Relaxed surfaces of TaAs4 (C2/c)

Miller indices refer to the conventional cell with roughly a = 5.8 Å, b = 12.0 Å, c = 6.4 Å, beta = 110.7°. A slab's termination, or an adsorbate's site, needn't be the most stable one. Unless it was free, the lattice is the bulk crystal's, which may come from another functional.

A (110) slab (24 As and 6 Ta atoms), relaxed in r2SCAN+rVV10:
30
Lattice="6.3334 0 0 1.0078 6.5997 0 0 0 29.6713" pbc="T T F"
As 5.003 5.149 8.132
As 7.102 6.497 8.052
As 2.645 1.686 8.812
As 5.637 3.168 9.615
Ta 2.807 5.979 9.585
Ta 4.694 0.652 10.028
As 1.713 3.603 9.996
As 4.792 5.008 10.992
As 0.576 0.393 11.581
As 3.809 1.82 12.334
As 1.497 2.608 12.322
As 4.772 3.961 13.156
As 1.608 5.958 13.88
Ta 0.648 3.699 14.509
As 3.652 0.793 14.572
As 5.992 1.35 15.099
Ta 3.67 5.043 15.162
As 2.71 2.784 15.791
As 5.88 4.782 16.516
As 5.835 0.323 17.338
As 2.821 6.134 17.349
As 2.734 1.75 18.091
As 5.86 3.734 18.68
Ta 4.95 1.491 19.643
As 2.605 5.14 19.675
Ta 1.511 2.763 20.086
As 5.015 5.575 20.056
As 0.665 0.457 20.859
As 5.649 3.594 21.539
As 3.549 2.246 21.619

A (100) slab (32 As and 8 Ta atoms), relaxed in r2SCAN+rVV10:
40
Lattice="6.3334 0 0 0 12.0338 0 0 0 26.0075" pbc="T T F"
As 2.941 0.978 7.28
As 6.108 11.056 7.28
As 0.832 1.95 8.021
As 3.999 10.084 8.021
Ta 4.893 0.546 9.023
Ta 1.726 11.488 9.023
As 4.781 4.937 9.957
As 1.614 7.097 9.957
As 1.464 3.204 10.1
As 4.631 8.83 10.1
As 3.867 2.668 10.299
As 0.7 9.366 10.299
As 0.591 0.968 10.709
As 3.758 11.066 10.709
Ta 0.548 5.287 11.435
Ta 3.715 6.747 11.435
As 3.683 2.588 12.817
As 2.698 4.914 12.846
As 5.865 7.119 12.846
As 0.517 9.446 12.817
As 0.612 1.103 13.161
As 5.96 3.429 13.19
As 2.793 8.605 13.19
As 3.779 10.931 13.161
Ta 2.762 0.73 14.572
Ta 5.929 11.304 14.572
As 2.719 5.049 15.299
As 5.885 6.985 15.299
As 5.776 3.349 15.709
As 2.61 8.685 15.709
As 1.846 2.813 15.907
As 5.013 9.221 15.907
As 4.863 1.08 16.051
As 1.696 10.954 16.051
Ta 4.751 5.471 16.984
Ta 1.584 6.563 16.984
As 2.478 4.067 17.986
As 5.645 7.967 17.986
As 0.369 5.039 18.728
As 3.536 6.995 18.728

A (241) slab (48 As and 12 Ta atoms), relaxed in r2SCAN+rVV10:
60
Lattice="8.4805 0 0 -0.9944 13.7458 0 0 0 27.7264" pbc="T T F"
As 4.037 4.157 7.708
As 0.425 1.886 8.583
As 4.169 7.441 8.925
As 2.176 6.051 9.251
As -0.867 13.302 9.355
As 3.708 1.262 9.65
Ta 2.474 3.5 9.606
As 6.959 3.148 9.727
Ta 5.121 5.179 9.668
As 3.895 11.16 10.276
As 0.689 7.492 10.788
As 5.781 1.296 10.909
Ta 1.558 0.843 11.019
As 3.716 8.748 11.011
As 0.411 3.215 11.201
Ta 5.89 12.681 11.192
As 7.034 6.182 11.314
As 7.16 10.433 11.256
As 1.955 12.36 11.46
As 3.807 4.37 11.61
As 0.758 10.54 12.607
Ta 5.02 10.076 12.73
As 5.064 2.75 12.903
Ta 1.978 8.21 12.873
As 3.891 12.399 12.94
As 7.456 13.712 12.915
As 8.004 4.544 13.027
As 6.282 7.716 13.12
As 2.955 1.605 13.293
As 3.098 5.976 13.372
As -0.057 7.719 14.355
As 0.086 12.09 14.433
As 5.239 5.979 14.606
As 3.517 9.15 14.7
As 7.629 1.296 14.786
As 6.457 10.945 14.824
As 3.071 13.729 14.812
Ta 1.062 5.485 14.854
Ta 6.501 3.618 14.996
As 2.282 3.155 15.119
As 7.714 9.325 16.116
As 1.086 1.335 16.266
As 4.487 7.513 16.412
Ta 5.631 1.014 16.534
As 4.361 3.262 16.471
As 2.629 10.48 16.525
As 7.805 4.947 16.715
Ta 1.482 12.852 16.708
As 5.74 12.399 16.817
As 2.351 6.203 16.939
As 7.626 2.534 17.451
As 4.562 10.547 17.999
Ta 6.4 8.516 18.058
Ta 0.566 10.194 18.121
As -0.668 12.433 18.077
As 3.907 0.393 18.371
As 0.865 7.643 18.476
As 7.352 6.254 18.801
As 2.615 11.809 19.144
As 7.484 9.538 20.019
